Relaxed surfaces of Cd5S4O (Cmc21)

Miller indices refer to the conventional cell with roughly a = 4.0 Å, b = 34.5 Å, c = 6.5 Å. A slab's termination, or an adsorbate's site, needn't be the most stable one. Unless it was free, the lattice is the bulk crystal's, which may come from another functional.

A (110) slab (30 Cd, 6 O and 24 S atoms), relaxed in r2SCAN+rVV10:
60
Lattice="6.5016 0 0 0 17.4248 0 0 0 25.7196" pbc="T T F"
S 0.715 2.587 6.604
Cd 2.843 3.229 7.499
S 0.778 9.776 7.701
Cd 6.119 4.41 7.799
O 4.091 4.797 7.99
S 4.076 12.245 8.131
S 0.827 16.066 8.295
Cd 3.126 9.998 8.36
Cd 0.14 1.03 8.554
S 4.126 1.41 8.823
Cd 6.376 11.751 8.882
Cd 3.049 16.639 9.105
S 0.839 5.872 9.457
Cd 0.166 8.302 9.616
Cd 3.386 5.809 9.742
S 4.126 8.219 9.804
Cd 3.034 12.889 10.318
Cd 0.156 14.945 10.422
O 0.839 12.829 10.496
S 4.142 15.14 10.735
S 0.87 2.221 10.776
Cd 3.406 2.469 11.038
Cd 6.322 4.491 11.345
O 4.121 4.518 11.415
S 0.886 9.356 11.854
Cd 3.421 9.183 12.047
S 4.119 11.604 12.259
Cd 0.181 11.777 12.339
S 0.907 15.857 12.686
Cd 0.173 0.844 12.766
S 4.158 1.112 13.034
Cd 3.424 16.124 12.954
Cd 3.432 5.191 13.381
S 0.868 5.365 13.461
Cd 0.171 7.786 13.673
S 4.137 7.612 13.866
O 0.871 12.451 14.304
Cd 3.071 12.478 14.374
Cd 0.155 14.499 14.682
S 4.121 14.747 14.944
S 0.892 1.829 14.984
O 4.09 4.139 15.223
Cd 3.407 2.023 15.298
Cd 6.285 4.08 15.402
S 0.875 8.749 15.916
Cd 0.135 11.159 15.978
Cd 3.417 8.667 16.104
S 4.09 11.097 16.262
Cd 6.299 0.33 16.615
Cd 3.125 5.217 16.837
S 0.876 15.558 16.896
Cd 3.391 15.938 17.166
S 4.078 0.902 17.425
Cd 6.377 6.97 17.36
S 0.825 4.723 17.589
O 0.84 12.172 17.73
Cd 2.869 12.559 17.921
S 4.029 7.192 18.019
Cd 6.094 13.74 18.221
S 3.966 14.382 19.116

A (110) slab (30 Cd, 6 O and 24 S atoms), relaxed in r2SCAN+rVV10:
60
Lattice="6.5016 0 0 0 17.4248 0 0 0 27.3301" pbc="T T F"
S 3.966 15.387 6.983
Cd 6.091 14.575 7.727
Cd 2.87 13.356 7.781
O 0.844 12.961 7.915
S 0.743 9.153 8.465
S 4.121 11.53 9.024
Cd 3.058 9.284 9.173
Cd 3.4 16.498 9.218
Cd 0.208 11.433 9.29
S 0.883 16.092 9.387
S 4.081 1.458 9.528
S 0.75 5.238 10.077
Cd 6.318 0.738 10.171
Cd 0.192 7.661 10.388
S 4.138 7.582 10.62
Cd 2.973 5.376 11.024
S 4.146 14.81 11.098
O 0.902 12.413 11.202
Cd 3.105 12.48 11.182
Cd 0.188 14.488 11.254
Cd 3.415 2.038 11.865
S 0.883 1.894 12.074
Cd 6.246 4.201 12.107
O 4.068 4.124 12.375
S 0.894 8.826 12.601
Cd 3.437 8.689 12.806
Cd 0.192 11.272 12.924
S 4.126 11.102 13.042
Cd 3.451 15.683 13.356
S 0.919 15.425 13.497
S 4.17 0.63 13.834
Cd 0.2 0.373 13.974
S 0.875 4.954 14.288
Cd 3.443 4.784 14.406
Cd 0.186 7.366 14.524
S 4.144 7.23 14.73
O 0.817 11.932 14.955
Cd 2.996 11.855 15.223
S 4.134 14.162 15.256
Cd 0.165 14.018 15.465
Cd 3.439 1.568 16.076
O 4.153 3.643 16.128
Cd 6.356 3.576 16.148
S 0.896 1.246 16.232
Cd 6.224 10.679 16.306
S 0.888 8.474 16.71
Cd 3.443 8.395 16.942
Cd 3.068 15.318 17.159
S 4.001 10.818 17.253
S 0.83 14.597 17.802
S 4.134 17.388 17.943
Cd 3.459 4.623 18.04
Cd 0.149 16.983 18.112
Cd 6.309 6.772 18.157
S 0.87 4.526 18.306
S 3.994 6.903 18.865
O 4.094 3.095 19.415
Cd 6.121 2.7 19.549
Cd 2.84 1.48 19.603
S 0.715 0.669 20.347

A (150) slab (30 Cd, 6 O and 24 S atoms), relaxed in r2SCAN+rVV10:
60
Lattice="6.5016 0 0 0 19.9759 0 0 0 22.725" pbc="T T F"
S 0.794 1.878 6.8
S 0.692 6.048 6.831
S 0.731 9.907 6.915
S 0.757 14.156 7.032
Cd 3.008 2.094 7.744
Cd 2.872 6.22 7.834
Cd 3.006 13.824 7.832
O 0.88 17.846 7.861
Cd 2.875 9.64 7.991
Cd 2.933 17.893 8
Cd 0.149 3.939 8.072
Cd 6.163 7.959 8.118
Cd 0.155 12 8.133
Cd 0.218 19.842 8.153
S 4.186 0.001 8.402
S 4.141 4.163 8.492
S 4.143 11.747 8.525
O 4 7.901 8.624
S 4.157 15.862 8.707
Cd 0.226 15.982 8.674
S 0.887 7.99 10.45
S 0.921 4.037 10.565
S 0.923 12.152 10.633
S 0.966 19.904 10.65
Cd 3.431 7.773 10.817
O 0.916 15.946 10.845
Cd 3.492 0.005 10.873
Cd 3.436 4.164 10.974
Cd 3.443 11.942 10.975
Cd 3.106 15.936 11.04
Cd 6.356 6.03 11.685
Cd 0.192 10.024 11.75
Cd 0.185 17.802 11.751
Cd 0.241 1.985 11.852
O 4.167 6.02 11.88
Cd 0.18 14.193 11.908
S 4.217 2.062 12.075
S 4.173 9.814 12.092
S 4.172 17.929 12.16
S 4.138 13.976 12.275
S 0.906 6.104 14.018
Cd 3.477 5.984 14.051
O 0.75 14.065 14.101
S 0.892 10.219 14.2
S 0.89 17.803 14.233
S 0.936 1.99 14.323
Cd 3.468 2.124 14.572
Cd 3.406 9.966 14.592
Cd 2.912 14.007 14.607
Cd 6.183 4.073 14.725
Cd 6.126 12.326 14.734
Cd 3.4 18.027 14.653
O 4.131 4.12 14.864
Cd 6.257 8.142 14.893
Cd 6.123 15.746 14.891
Cd 6.259 19.873 14.981
S 4.008 7.81 15.693
S 3.981 12.059 15.81
S 4.045 0.112 15.925
S 3.943 15.919 15.894

A (130) slab (30 Cd, 6 O and 24 S atoms), relaxed in r2SCAN+rVV10:
60
Lattice="6.5016 0 0 0 18.3147 0 0 0 25.8716" pbc="T T F"
S 0.787 7.301 6.979
S 0.687 3.455 7.501
S 4.012 9.664 7.797
Cd 3.044 7.4 7.955
Cd 6.376 9.177 8.241
S 0.778 17.694 8.269
Cd 2.869 3.924 8.394
Cd 6.201 5.555 8.461
O 4.018 5.677 8.892
Cd 0.14 1.643 9.144
Cd 2.999 18.118 9.122
S 4.121 1.985 9.431
O 0.885 13.967 9.993
Cd 0.202 15.986 9.986
Cd 3.405 10.085 10.169
Cd 2.937 14.088 10.162
S 4.174 16.215 10.221
S 0.871 10.198 10.29
S 0.866 6.047 10.769
Cd 3.417 5.891 11.077
S 4.134 12.234 11.269
Cd 0.163 12.447 11.289
S 0.883 2.174 11.577
S 4.167 8.205 11.732
Cd 0.215 8.272 11.789
Cd 3.408 2.37 11.859
Cd 6.325 4.358 12.324
S 0.936 16.44 12.449
O 4.132 4.359 12.456
Cd 3.462 16.625 12.658
Cd 0.211 0.387 13.213
S 4.187 0.573 13.422
O 0.881 12.653 13.415
Cd 3.075 12.655 13.547
Cd 0.157 14.642 14.012
Cd 3.466 8.741 14.082
S 0.917 8.808 14.14
S 4.134 14.838 14.295
Cd 3.414 4.565 14.583
S 0.883 4.778 14.603
Cd 0.166 11.121 14.795
S 4.116 10.965 15.103
S 4.122 6.814 15.582
S 0.923 0.797 15.65
Cd 6.188 2.925 15.71
Cd 0.154 6.927 15.703
Cd 3.453 1.026 15.886
O 4.135 3.046 15.879
S 0.87 15.028 16.441
Cd 3.391 15.37 16.728
Cd 6.249 17.209 16.749
O 0.768 11.336 16.979
Cd 2.95 11.458 17.41
Cd 6.119 13.088 17.478
Cd 3.125 7.835 17.631
S 4.029 17.633 17.602
Cd 6.295 9.613 17.916
S 0.761 7.348 18.075
S 3.938 13.557 18.371
S 4.038 9.712 18.892

A (1 15 0) slab (60 Cd, 12 O and 48 S atoms), relaxed in r2SCAN+rVV10 with the first 40 atoms held:
120
Lattice="6.5016 0 0 0 34.5564 0 0 0 24.8567" pbc="T T F"
Cd 0.03 5.609 11.192
Cd 3.346 21.731 11.185
S 0.817 7.977 11.302
S 4.141 26.382 11.259
O 0.764 1.125 11.405
Cd 2.949 1.119 11.396
S 4.038 5.71 11.366
Cd 0.065 12.617 11.36
S 0.816 21.845 11.382
Cd 3.395 28.76 11.387
Cd 3.316 8.091 11.499
S 0.788 14.998 11.493
O 4.015 19.583 11.454
Cd 6.2 19.589 11.464
Cd 0.145 26.505 11.472
S 4.067 33.419 11.478
S 4.068 12.731 11.557
S 0.89 28.883 11.6
Cd 3.281 15.099 11.667
Cd 0.095 33.533 11.674
Cd 0.03 2.158 13.19
Cd 3.346 18.28 13.183
S 0.817 4.525 13.3
S 4.141 22.93 13.256
S 4.038 2.258 13.364
Cd 0.065 9.166 13.358
S 0.816 18.394 13.379
Cd 3.395 25.308 13.385
O 0.764 32.23 13.403
Cd 2.949 32.224 13.393
Cd 3.316 4.639 13.497
S 0.788 11.547 13.491
O 4.015 16.132 13.451
Cd 6.2 16.137 13.461
Cd 0.145 23.053 13.469
S 4.067 29.968 13.475
S 4.068 9.28 13.554
S 0.89 25.432 13.598
Cd 3.281 11.648 13.665
Cd 0.095 30.082 13.672
S 3.964 12.645 7.14
S 0.754 15.318 7.07
S 0.717 22.259 7.108
S 4.056 33.221 7.056
S 3.952 5.402 7.161
S 0.759 28.884 7.171
S 0.758 1.518 7.293
S 3.961 19.579 7.276
Cd 6.31 13.135 7.624
Cd 3.067 0.809 7.665
Cd 6.331 20.046 7.66
O 4.072 26.283 7.706
O 0.8 7.538 7.829
Cd 3.045 14.821 7.787
Cd 3 21.766 7.834
Cd 6.066 26.858 7.818
Cd 2.919 28.01 7.794
Cd 6.294 33.875 7.791
Cd 2.889 7.497 7.858
Cd 6.22 5.739 7.994
Cd 0.052 9.069 9.107
S 0.802 11.493 9.225
S 4.111 29.809 9.23
Cd 2.957 4.523 9.325
S 4.032 9.179 9.288
Cd 0.123 16.175 9.337
Cd 6.279 23.014 9.346
Cd 3.379 24.96 9.267
Cd 3.417 32.236 9.286
Cd 3.354 11.621 9.356
S 0.819 18.597 9.419
O 4.058 22.865 9.401
S 0.848 25.316 9.354
Cd 0.152 29.969 9.39
S 4.071 2.248 9.453
O 0.764 4.463 9.479
Cd 3.368 18.663 9.542
S 0.869 32.403 9.52
Cd 0.144 2.328 9.613
S 4.087 16.239 9.561
Cd 3.395 14.929 15.244
S 0.836 1.018 15.295
S 4.119 19.41 15.337
Cd 0.117 33.15 15.315
O 4.015 12.794 15.377
S 0.82 15.009 15.403
S 4.07 33.216 15.438
Cd 3.374 1.082 15.52
Cd 0.103 5.636 15.501
Cd 6.208 12.734 15.532
Cd 3.403 21.844 15.467
S 4.099 26.497 15.502
Cd 3.028 28.799 15.511
O 0.807 28.948 15.455
S 4.053 5.763 15.632
S 0.782 8.078 15.568
Cd 0.167 19.577 15.571
S 0.86 22.004 15.627
Cd 0.129 26.853 15.59
Cd 3.303 8.187 15.75
Cd 2.969 11.518 16.863
O 4.051 9.719 17.028
Cd 6.14 9.76 16.999
Cd 2.815 24.955 17.038
Cd 6.251 30.047 17.023
Cd 6.295 2.436 17.069
Cd 3.044 17.938 17.066
Cd 6.17 23.803 17.063
Cd 3.059 4.122 17.232
Cd 6.317 16.448 17.192
O 0.822 25.53 17.151
Cd 3.08 31.767 17.196
S 4.008 15.739 17.564
S 0.71 32.234 17.581
S 0.714 4.611 17.717
S 0.701 11.855 17.696
S 4.01 22.929 17.686
S 3.968 29.554 17.749
S 4.005 1.939 17.787
S 0.805 18.592 17.801

A (170) slab (40 Cd, 8 O and 32 S atoms), relaxed in r2SCAN+rVV10 with the first 29 atoms held:
80
Lattice="6.5016 0 0 0 22.2362 0 0 0 27.0597" pbc="T T F"
Cd 0.095 14.21 11.324
S 0.788 1.854 11.607
Cd 0.03 17.723 11.596
Cd 3.281 2.01 11.733
S 4.038 17.879 11.722
Cd 3.346 5.524 12.004
S 0.816 5.7 12.147
Cd 0.065 21.821 12.338
S 4.068 21.998 12.481
Cd 3.395 9.652 12.772
S 0.89 9.844 12.926
O 4.015 3.615 13.027
Cd 6.2 3.624 13.034
O 0.764 13.615 13.406
Cd 2.949 13.606 13.399
S 4.141 7.387 13.507
Cd 0.145 7.578 13.661
S 0.817 17.469 13.952
Cd 3.316 17.646 14.095
S 4.067 11.53 14.286
Cd 0.095 11.707 14.428
Cd 0.03 15.22 14.7
S 0.788 21.587 14.711
S 4.038 15.376 14.826
Cd 3.281 21.744 14.837
Cd 3.346 3.021 15.109
S 0.816 3.197 15.251
Cd 0.065 19.318 15.443
S 4.068 19.495 15.585
S 0.669 0.404 7.416
O 0.756 18.441 7.735
Cd 2.833 18.335 7.777
S 3.931 16.15 7.873
S 0.623 4.438 8.13
Cd 2.947 0.38 8.228
Cd 0.12 20.398 8.337
Cd 6.181 16.826 8.532
S 4.048 20.405 8.485
Cd 2.901 4.471 8.89
S 0.696 8.283 8.896
Cd 0.135 2.178 9.13
S 4.071 2.308 9.316
S 0.674 12.485 9.545
Cd 2.963 7.873 9.603
Cd 6.255 6.126 9.798
O 4.011 6.012 9.949
Cd 3.015 12.121 10.02
Cd 2.935 16.093 10.204
O 0.745 16.094 10.347
S 4.134 9.949 10.367
Cd 0.192 10.193 10.447
S 0.803 20.012 10.807
Cd 3.325 20.153 10.939
S 4.045 14.048 11.188
Cd 3.439 7.226 15.96
S 0.895 7.294 16.024
Cd 6.198 1.127 16.132
O 4.017 1.159 16.084
O 0.775 11.217 16.484
Cd 3.014 11.129 16.646
S 4.089 4.877 16.692
Cd 0.122 5.043 16.88
Cd 6.27 9.335 16.862
S 0.83 14.876 17.101
Cd 3.387 15.048 17.301
S 3.992 9.001 17.607
Cd 6.149 12.727 17.554
S 0.822 18.955 17.873
Cd 3.369 19.054 18.042
Cd 3.346 0.665 18.202
Cd 6.187 16.778 18.195
S 3.879 12.802 18.326
S 0.789 0.822 18.423
Cd 6.078 20.925 18.676
O 4.02 20.954 18.737
Cd 2.991 4.159 18.829
S 3.917 16.822 19.008
S 0.753 5.018 19.313
Cd 6.217 2.823 19.52
S 3.921 2.277 20.082

A (010) slab (10 Cd, 2 O and 8 S atoms), relaxed in r2SCAN+rVV10:
20
Lattice="3.9877 0 0 0 6.5016 0 0 0 29.5432" pbc="T T F"
S 0 3.91 7.068
Cd 0 6.242 7.63
S 1.994 0.862 8.521
Cd 1.994 3.432 8.494
O 1.994 4.066 10.633
Cd 1.994 6.247 10.837
Cd 0 3.394 11.463
S 0 0.874 11.881
S 0 4.171 13.908
Cd 0 0.167 14.311
Cd 1.994 3.418 15.232
S 1.994 0.92 15.635
S 1.994 4.124 17.662
Cd 1.994 0.144 18.08
Cd 0 2.997 18.707
O 0 0.815 18.91
Cd 0 0.181 21.049
S 0 4.113 21.022
Cd 1.994 2.992 21.913
S 1.994 0.659 22.475

A (170) slab (40 Cd, 8 O and 32 S atoms), relaxed in r2SCAN+rVV10 with the first 30 atoms held:
80
Lattice="6.5016 0 0 0 22.2362 0 0 0 27.274" pbc="T T F"
Cd 3.346 13.033 11.451
S 0.816 13.209 11.594
Cd 0.065 7.093 11.785
S 4.068 7.27 11.928
Cd 3.395 17.161 12.219
S 0.89 17.353 12.373
O 4.015 11.124 12.474
Cd 6.2 11.133 12.481
Cd 2.949 21.115 12.846
O 0.764 21.124 12.853
S 4.141 14.896 12.953
Cd 0.145 15.087 13.108
S 0.817 2.742 13.399
Cd 3.316 2.919 13.542
S 4.067 19.039 13.733
Cd 0.095 19.216 13.875
Cd 0.03 0.493 14.147
S 0.788 6.86 14.158
S 4.038 0.649 14.273
Cd 3.281 7.016 14.284
Cd 3.346 10.53 14.556
S 0.816 10.706 14.698
Cd 0.065 4.59 14.889
S 4.068 4.767 15.032
Cd 3.395 14.658 15.323
S 0.89 14.85 15.478
O 4.015 8.621 15.578
Cd 6.2 8.63 15.585
Cd 2.949 18.612 15.95
O 0.764 18.621 15.957
S 0.7 8.089 6.756
S 0.644 12.095 7.48
Cd 2.972 7.868 7.615
S 3.938 5.63 7.809
Cd 6.275 6.292 8.113
Cd 2.903 11.99 8.299
S 0.695 15.783 8.302
Cd 0.114 9.863 8.447
S 4.059 9.84 8.729
S 0.643 19.87 8.883
Cd 2.948 15.358 9.03
Cd 6.247 13.656 9.252
O 4.01 13.513 9.401
Cd 2.965 19.55 9.423
S 4.131 17.413 9.818
Cd 0.187 17.633 9.901
O 0.77 1.21 10.156
S 0.775 5.302 10.175
Cd 3.31 5.524 10.231
Cd 2.822 1.337 10.252
S 4.058 21.456 10.571
Cd 0.12 21.484 10.726
S 0.749 9.395 10.897
Cd 0.009 2.999 10.969
S 4.032 3.278 11.122
Cd 3.269 9.528 11.15
S 4.062 12.371 16.216
Cd 0.101 12.582 16.226
S 0.804 0.092 16.548
Cd 3.362 0.269 16.752
S 4.021 16.508 16.909
Cd 0.041 16.779 16.885
Cd 6.136 20.159 16.979
S 0.799 4.211 17.328
Cd 3.343 4.329 17.486
Cd 6.173 2.023 17.61
Cd 3.34 8.215 17.696
S 3.847 20.222 17.705
S 0.774 8.288 17.872
Cd 6.032 6.167 18.127
O 3.978 6.231 18.201
S 3.899 2.074 18.418
Cd 3.315 12.086 18.692
S 0.769 12.409 18.671
O 0.729 16.175 18.83
Cd 2.727 15.612 18.888
Cd 6.175 10.228 18.982
Cd 6.035 14.579 19.398
S 3.867 9.823 19.566
S 3.885 13.998 20.295

A (010) slab (10 Cd, 2 O and 8 S atoms), relaxed in r2SCAN+rVV10 with the first 8 atoms held:
20
Lattice="3.9877 0 0 0 6.5016 0 0 0 29.5241" pbc="T T F"
O 0 0.764 11.975
Cd 0 2.949 11.964
Cd 0 0.03 14.037
S 0 4.038 14.238
S 1.994 0.817 15.318
Cd 1.994 3.316 15.546
Cd 1.994 0.065 17.693
S 1.994 4.068 17.921
S 0 3.976 6.931
Cd 0 6.175 7.889
Cd 1.994 3.379 8.315
S 1.994 0.862 8.746
S 1.994 4.032 10.821
Cd 1.994 0.063 11.172
S 0 0.714 19.084
Cd 0 3.227 19.168
O 0 3.861 21.3
Cd 0 6.116 21.46
Cd 1.994 2.913 21.786
S 1.994 0.604 22.621

A (110) slab (50 Cd, 10 O and 40 S atoms), relaxed in r2SCAN+rVV10 with the first 40 atoms held:
100
Lattice="6.5016 0 0 0 17.4248 0 0 0 33.6427" pbc="T T F"
Cd 0.065 0.838 12.983
S 4.068 1.064 13.009
Cd 3.346 5.224 13.488
S 0.816 5.449 13.514
S 4.141 7.601 13.762
Cd 0.145 7.845 13.79
Cd 2.949 12.344 14.308
O 0.764 12.355 14.309
Cd 0.03 14.403 14.545
S 4.038 14.603 14.568
S 0.788 1.91 15.113
Cd 3.281 2.109 15.136
O 4.015 4.157 15.372
Cd 6.2 4.169 15.373
Cd 3.395 8.667 15.891
S 0.89 8.911 15.92
S 4.067 11.063 16.167
Cd 0.095 11.289 16.193
S 0.817 15.448 16.672
Cd 3.316 15.674 16.699
Cd 0.065 0.382 16.944
S 4.068 0.608 16.97
Cd 3.346 4.767 17.449
S 0.816 4.993 17.475
S 4.141 7.145 17.723
Cd 0.145 7.389 17.751
O 0.764 11.899 18.271
Cd 2.949 11.887 18.269
Cd 0.03 13.947 18.507
S 4.038 14.146 18.53
S 0.788 1.453 19.075
Cd 3.281 1.653 19.098
O 4.015 3.701 19.334
Cd 6.2 3.712 19.335
Cd 3.395 8.211 19.853
S 0.89 8.455 19.881
S 4.067 10.607 20.129
Cd 0.095 10.832 20.155
S 0.817 14.991 20.634
Cd 3.316 15.218 20.66
S 0.614 2.583 6.666
Cd 2.741 3.271 7.514
S 0.66 9.741 7.701
Cd 6.018 4.413 7.844
O 3.996 4.817 8.037
S 3.971 12.2 8.057
Cd 3.024 9.958 8.292
S 0.691 16.113 8.25
Cd 0.046 1.072 8.67
S 4.023 1.451 8.842
Cd 6.251 11.722 8.875
Cd 2.941 16.673 8.973
S 0.756 5.835 9.524
Cd 0.087 8.264 9.626
S 4.044 8.178 9.718
Cd 3.298 5.775 9.826
Cd 2.909 12.852 10.236
Cd 0.063 14.939 10.362
O 0.721 12.81 10.484
S 4.031 15.111 10.542
S 0.76 2.2 10.921
Cd 3.299 2.481 11.061
Cd 6.237 4.487 11.43
O 4.034 4.51 11.517
Cd 3.354 9.146 11.941
S 0.819 9.313 11.854
S 4.021 11.56 12.159
Cd 0.071 11.709 12.318
S 0.781 15.872 12.621
Cd 3.295 16.116 12.72
Cd 0.044 17.365 20.923
S 4.032 0.184 21.021
Cd 3.322 4.347 21.325
S 0.771 4.496 21.484
Cd 0.103 6.91 21.701
S 4.069 6.743 21.789
O 0.783 11.546 22.126
Cd 2.986 11.569 22.212
Cd 0.048 13.575 22.582
S 4.011 13.856 22.721
S 0.78 0.945 23.101
O 3.972 3.246 23.159
Cd 3.314 1.117 23.281
Cd 6.16 3.204 23.406
Cd 0.047 10.28 23.816
S 0.793 7.878 23.925
Cd 3.338 7.792 24.017
S 4.006 10.221 24.119
Cd 6.191 16.808 24.67
Cd 3 4.334 24.768
S 0.772 14.604 24.801
Cd 3.297 14.984 24.973
Cd 6.275 6.098 25.35
S 3.942 17.368 25.393
S 0.72 3.856 25.586
O 0.745 11.239 25.605
Cd 2.768 11.643 25.799
S 3.911 6.315 25.942
Cd 5.991 12.785 26.129
S 3.865 13.473 26.977

A (100) slab (90 Cd, 18 O and 72 S atoms), relaxed in r2SCAN+rVV10 with the first 60 atoms held:
180
Lattice="6.5016 0 0 0 34.6208 0 0 0 30.331" pbc="T T F"
Cd 0.065 1.074 13.172
S 4.068 1.301 13.172
Cd 3.346 5.488 13.172
S 0.816 5.715 13.172
S 4.141 7.881 13.172
Cd 0.145 8.127 13.172
O 0.764 12.666 13.172
Cd 2.949 12.655 13.172
Cd 0.03 14.728 13.172
S 4.038 14.929 13.172
S 0.788 19.692 13.172
Cd 3.281 19.893 13.172
O 4.015 21.955 13.172
Cd 6.2 21.966 13.172
Cd 3.395 26.494 13.172
S 0.89 26.74 13.172
S 4.067 28.906 13.172
Cd 0.095 29.133 13.172
S 0.817 33.32 13.172
Cd 3.316 33.547 13.172
S 0.788 2.381 15.165
Cd 3.281 2.582 15.165
O 4.015 4.644 15.165
Cd 6.2 4.655 15.165
Cd 3.395 9.183 15.165
S 0.89 9.429 15.165
S 4.067 11.596 15.165
Cd 0.095 11.823 15.165
S 0.817 16.009 15.165
Cd 3.316 16.237 15.165
Cd 0.065 18.384 15.165
S 4.068 18.612 15.165
Cd 3.346 22.798 15.165
S 0.816 23.025 15.165
S 4.141 25.191 15.165
Cd 0.145 25.437 15.165
O 0.764 29.977 15.165
Cd 2.949 29.965 15.165
Cd 0.03 32.038 15.165
S 4.038 32.239 15.165
Cd 0.065 1.074 17.159
S 4.068 1.301 17.159
Cd 3.346 5.488 17.159
S 0.816 5.715 17.159
S 4.141 7.881 17.159
Cd 0.145 8.127 17.159
O 0.764 12.666 17.159
Cd 2.949 12.655 17.159
Cd 0.03 14.728 17.159
S 4.038 14.929 17.159
S 0.788 19.692 17.159
Cd 3.281 19.893 17.159
O 4.015 21.955 17.159
Cd 6.2 21.966 17.159
Cd 3.395 26.494 17.159
S 0.89 26.74 17.159
S 4.067 28.906 17.159
Cd 0.095 29.133 17.159
S 0.817 33.32 17.159
Cd 3.316 33.547 17.159
S 0.637 2.193 6.656
S 3.888 32.428 6.656
S 0.698 15.822 6.753
S 3.949 18.798 6.753
S 0.692 9.343 6.902
S 3.942 25.278 6.902
S 3.994 11.848 6.977
S 0.744 22.773 6.977
Cd 2.93 16.642 7.338
Cd 6.18 17.979 7.338
Cd 2.785 2.941 7.416
Cd 6.036 31.68 7.416
Cd 3.05 9.648 7.481
Cd 6.301 24.973 7.481
Cd 6.025 4.161 7.578
Cd 2.774 30.459 7.578
O 4.003 4.583 7.718
O 0.752 30.038 7.718
Cd 6.272 11.438 7.832
Cd 3.021 23.183 7.832
Cd 0.053 1.081 8.882
Cd 3.304 33.54 8.882
S 4.02 1.315 8.977
Cd 0.107 8.112 8.99
Cd 2.932 12.801 9.044
Cd 0.046 14.786 8.954
S 4.009 15.112 9.014
S 0.758 19.509 9.014
Cd 3.297 19.835 8.954
Cd 6.183 21.82 9.044
Cd 3.358 26.508 8.99
S 0.769 33.306 8.977
S 4.064 8.037 9.096
S 0.814 26.584 9.096
S 0.77 5.687 9.153
S 4.02 28.934 9.153
O 0.738 12.712 9.307
O 3.988 21.909 9.307
Cd 3.313 5.652 9.45
Cd 0.063 28.969 9.45
S 0.769 2.276 11.032
S 4.02 32.344 11.032
Cd 3.305 2.502 11.087
S 0.834 9.388 11.097
S 4.025 11.684 11.097
S 0.786 15.962 11.096
S 4.037 18.659 11.096
S 0.774 22.936 11.097
S 4.085 25.232 11.097
Cd 0.055 32.119 11.087
Cd 6.224 4.585 11.196
Cd 3.374 9.247 11.197
Cd 3.313 16.242 11.155
Cd 0.062 18.379 11.155
Cd 0.124 25.374 11.197
Cd 2.973 30.036 11.196
O 4.027 4.586 11.277
Cd 0.081 11.817 11.253
Cd 3.331 22.804 11.253
O 0.776 30.034 11.277
O 4.027 4.586 19.054
Cd 6.224 4.585 19.135
Cd 3.374 9.247 19.134
Cd 0.081 11.817 19.078
Cd 3.331 22.804 19.078
Cd 0.124 25.374 19.134
O 0.776 30.034 19.054
Cd 2.973 30.036 19.135
Cd 3.305 2.502 19.243
S 0.834 9.388 19.234
S 4.025 11.684 19.234
S 0.786 15.962 19.235
Cd 3.313 16.242 19.176
Cd 0.062 18.379 19.176
S 4.037 18.659 19.235
S 0.774 22.936 19.234
S 4.085 25.232 19.234
Cd 0.055 32.119 19.243
S 0.769 2.276 19.299
S 4.02 32.344 19.299
Cd 3.313 5.652 20.881
Cd 0.063 28.969 20.881
O 0.738 12.712 21.024
O 3.988 21.909 21.024
S 0.77 5.687 21.178
S 4.064 8.037 21.235
S 0.814 26.584 21.235
S 4.02 28.934 21.178
Cd 0.107 8.112 21.34
Cd 2.932 12.801 21.287
S 4.009 15.112 21.317
S 0.758 19.509 21.317
Cd 6.183 21.82 21.287
Cd 3.358 26.508 21.34
Cd 0.053 1.081 21.449
S 4.02 1.315 21.354
Cd 0.046 14.786 21.377
Cd 3.297 19.835 21.377
S 0.769 33.306 21.354
Cd 3.304 33.54 21.449
Cd 6.272 11.438 22.499
Cd 3.021 23.183 22.499
O 4.003 4.583 22.613
O 0.752 30.038 22.613
Cd 6.025 4.161 22.753
Cd 3.05 9.648 22.85
Cd 6.301 24.973 22.85
Cd 2.774 30.459 22.753
Cd 2.785 2.941 22.915
Cd 6.036 31.68 22.915
Cd 2.93 16.642 22.993
Cd 6.18 17.979 22.993
S 0.692 9.343 23.429
S 3.994 11.848 23.354
S 0.744 22.773 23.354
S 3.942 25.278 23.429
S 0.698 15.822 23.578
S 3.949 18.798 23.578
S 0.637 2.193 23.675
S 3.888 32.428 23.675
